Relaxed structures: C2/c Nb2O5(100) on P63/mmc InGaO3(0001)

2 cells of Nb2O5(100) on 6 of InGaO3(0001), with [001] along [01-10]; the film is strained by +3.8% and +2.4% in the plane and −2.1% along its normal. The learned potential PET-MAD placed the film on the substrate, for up to three pairs of terminations. DFT then relaxed up to 6 Å on each side of the interface, with the rest of the substrate held and the rest of the film rigid, and the same atoms of each slab alone.

The interface (18 Ga, 18 In, 24 Nb and 114 O atoms), relaxed in r2SCAN+rVV10:
174
Lattice="-4.9823 -2.8765 0 4.9823 -8.6296 0 0 0 50.4" pbc="T T F"
O 1.264 -8.862 6.704
O -0.396 -5.986 6.704
O -2.057 -3.109 6.704
Ga 0.373 -7.459 7.405
Ga -1.288 -4.582 7.405
Ga -2.949 -1.706 7.405
O 0.043 -7.645 9.187
O -1.617 -4.769 9.187
O -3.278 -1.892 9.187
O 3.28 -7.694 9.269
O 1.619 -4.818 9.269
O -0.042 -1.941 9.269
In 3.279 -5.777 10.224
In 1.618 -2.9 10.224
In -0.042 -0.024 10.224
In 1.691 -8.611 10.381
In 0.03 -5.734 10.381
In -1.631 -2.858 10.381
O 0.01 -9.581 11.311
O -1.651 -6.705 11.311
O -3.312 -3.828 11.311
O 3.31 -9.593 11.388
O 1.65 -6.716 11.388
O -0.011 -3.84 11.388
Ga 0 -9.588 13.305
O 1.661 -8.629 13.305
Ga -1.661 -6.712 13.305
Ga 1.661 -6.712 13.305
O 0 -5.753 13.305
O 3.321 -5.753 13.305
Ga -3.322 -3.835 13.305
Ga 0 -3.835 13.305
O -1.661 -2.876 13.305
O 1.661 -2.876 13.305
Ga -1.661 -0.959 13.305
O 0 0 13.305
O 0 -9.588 15.261
O -1.661 -6.712 15.261
O 1.661 -6.712 15.261
O -3.322 -3.835 15.261
O 0 -3.835 15.261
O -1.661 -0.959 15.261
In 1.661 -8.629 16.312
In 0 -5.753 16.312
In 3.321 -5.753 16.312
In -1.661 -2.876 16.312
In 1.661 -2.876 16.312
In 0 0 16.312
O 0 -7.671 17.364
O 3.322 -7.671 17.364
O -1.661 -4.794 17.364
O 1.661 -4.794 17.364
O -3.321 -1.918 17.364
O 0 -1.918 17.364
O 1.661 -8.629 19.319
Ga 0 -7.671 19.319
Ga 3.322 -7.671 19.319
O 0 -5.753 19.319
O 3.321 -5.753 19.319
Ga -1.661 -4.794 19.319
Ga 1.661 -4.794 19.319
O -1.661 -2.876 19.319
O 1.661 -2.876 19.319
Ga -3.321 -1.918 19.319
Ga 0 -1.918 19.319
O 0 0 19.319
O -1.703 -4.8 21.248
O 1.665 -4.849 21.198
O -0.012 -1.858 21.239
O 1.606 -10.577 21.339
O 0.118 -7.651 21.332
O 3.316 -7.659 21.301
In -1.619 -8.619 22.149
In 1.603 -2.904 22.163
In -0.038 -5.73 22.348
In 1.725 -8.652 22.439
In -1.647 -2.865 22.386
In -0.005 -0.023 22.428
O 0 -3.853 23.227
O -1.764 -6.772 23.316
O -1.638 -0.958 23.361
O 0.005 -9.486 23.502
O -3.289 -3.992 23.474
O 1.718 -6.297 23.578
Ga 2.186 -4.811 24.635
Ga -3.249 -4.314 25.29
Ga -0.123 -9.587 25.378
O 1.315 -3.408 25.41
O 3.4 -7.828 25.738
O -3.831 -2.386 25.669
O -1.426 -8.098 25.811
O -1.627 -3.806 26.278
O 0.836 -8.424 26.658
O 0.602 -1.644 26.849
Nb 0.075 -3.599 27.031
O 0.274 -5.556 27.087
Nb 2.633 -8.314 27.326
Nb -0.881 -7.078 27.405
Nb -3.74 -2.738 27.597
O -2.518 -6.491 27.666
O -2.22 -1.481 27.729
O -0.354 -10.7 28.012
O -0.221 -3.42 28.91
O -0.73 -8.023 29.057
O 2.195 -7.548 29.058
O -3.262 -3.798 29.144
O 1.433 -10.015 30.354
O 4.177 -9.06 30.402
O -1.005 -5.71 30.352
O 1.717 -4.701 30.361
Nb -0.279 -4.113 30.715
Nb 2.187 -8.432 30.754
Nb -1.527 -7.739 30.774
Nb -4.042 -3.441 30.819
O 0.636 -7.537 31.545
O 3.455 -6.658 31.528
O -1.83 -3.222 31.523
O 0.948 -2.376 31.536
O 2.859 -9.115 32.616
O -1.8 -6.808 32.619
O 0.368 -4.8 32.616
O -4.291 -2.493 32.619
Nb 4.132 -7.338 33.387
Nb 0.39 -6.6 33.385
Nb 1.641 -3.024 33.387
Nb -2.101 -2.285 33.385
O -0.106 -8.634 33.774
O 2.12 -6.735 33.781
O -2.598 -4.319 33.774
O -0.371 -2.42 33.781
O 3.999 -8.194 35.096
O -0.413 -6.277 35.096
O 1.508 -3.879 35.096
O -2.904 -1.963 35.096
O -1.291 -8.713 36.419
O 1.463 -7.733 36.41
O -3.782 -4.398 36.419
O -1.028 -3.418 36.41
Nb 3.194 -7.872 36.804
Nb -0.549 -7.13 36.804
Nb 0.703 -3.557 36.804
Nb -3.04 -2.816 36.804
O 0.398 -10.535 37.573
O -2.094 -6.22 37.573
O 0.716 -5.355 37.575
O -1.775 -1.041 37.575
O 0.123 -7.818 38.652
O 2.938 -6.949 38.655
O -2.368 -3.503 38.652
O 0.447 -2.634 38.655
Nb 0.155 -9.62 39.412
Nb 1.396 -6.019 39.413
Nb -2.336 -5.306 39.412
Nb -1.096 -1.705 39.413
O 1.887 -9.75 39.819
O 4.638 -8.766 39.815
O -0.604 -5.436 39.819
O 2.147 -4.451 39.815
O -0.573 -9.305 41.156
O 1.301 -6.805 41.157
O -3.064 -4.99 41.156
O -1.19 -2.49 41.157
O 1.67 -10.198 43.002
Nb -0.394 -9.806 42.961
O 4.142 -8.725 42.997
Nb 0.96 -6.396 42.961
O -0.821 -5.883 43.002
Nb -2.885 -5.491 42.961
O 1.651 -4.411 42.997
Nb -1.531 -2.081 42.961
O 0.53 -8.048 43.671
O 2.941 -6.472 43.673
O -1.961 -3.733 43.671
O 0.45 -2.157 43.673

The strained slab of C2/c Nb2O5(100) alone (24 Nb and 60 O atoms), relaxed in r2SCAN+rVV10:
84
Lattice="-4.9823 -2.8765 0 4.9823 -8.6296 0 0 0 30.24" pbc="T T F"
O 0.662 -7.982 6.548
O 3.082 -6.419 6.547
O -1.829 -3.668 6.548
O 0.59 -2.104 6.547
O 1.949 -10.049 7.251
O 4.426 -8.587 7.25
Nb 2.649 -8.067 7.254
Nb -0.981 -7.533 7.255
O -0.542 -5.734 7.251
O 1.935 -4.272 7.25
Nb 0.158 -3.752 7.254
Nb -3.472 -3.218 7.255
O -0.791 -8.044 9.065
O 2.303 -7.647 9.064
O -3.282 -3.729 9.065
O -0.188 -3.332 9.064
O 1.466 -10.015 10.404
O 4.214 -9.022 10.402
O -1.026 -5.7 10.404
O 1.723 -4.707 10.402
Nb 2.217 -8.439 10.797
Nb -1.519 -7.722 10.798
Nb -0.274 -4.124 10.797
Nb -4.01 -3.407 10.798
O 0.662 -7.525 11.559
O 3.473 -6.647 11.562
O -1.829 -3.21 11.559
O 0.982 -2.332 11.562
O 2.885 -9.112 12.645
O -1.774 -6.804 12.648
O 0.393 -4.797 12.645
O -4.265 -2.49 12.648
Nb 4.158 -7.335 13.416
Nb 0.416 -6.597 13.414
Nb 1.666 -3.02 13.416
Nb -2.076 -2.282 13.414
O -0.081 -8.631 13.803
O 2.146 -6.732 13.81
O -2.572 -4.316 13.803
O -0.345 -2.417 13.81
O 4.025 -8.191 15.125
O -0.388 -6.274 15.125
O 1.534 -3.876 15.125
O -2.879 -1.96 15.125
O -1.266 -8.71 16.448
O 1.489 -7.73 16.439
O -3.757 -4.395 16.448
O -1.002 -3.415 16.439
Nb 3.22 -7.869 16.833
Nb -0.524 -7.127 16.833
Nb 0.729 -3.554 16.833
Nb -3.015 -2.813 16.833
O 0.423 -10.532 17.602
O -2.068 -6.217 17.602
O 0.742 -5.352 17.604
O -1.749 -1.038 17.604
O 0.149 -7.815 18.681
O 2.964 -6.946 18.684
O -2.342 -3.5 18.681
O 0.472 -2.631 18.684
Nb 0.181 -9.617 19.441
Nb 1.421 -6.016 19.442
Nb -2.31 -5.302 19.441
Nb -1.07 -1.702 19.442
O 1.912 -9.747 19.848
O 4.663 -8.763 19.844
O -0.579 -5.432 19.848
O 2.172 -4.448 19.844
O -0.547 -9.302 21.185
O 1.327 -6.802 21.186
O -3.038 -4.987 21.185
O -1.164 -2.487 21.186
O 1.695 -10.195 23.031
Nb -0.368 -9.802 22.99
O 4.168 -8.722 23.026
Nb 0.986 -6.393 22.99
O -0.796 -5.88 23.031
Nb -2.86 -5.488 22.99
O 1.677 -4.407 23.026
Nb -1.506 -2.078 22.99
O 0.556 -8.045 23.7
O 2.967 -6.469 23.702
O -1.936 -3.73 23.7
O 0.476 -2.154 23.702
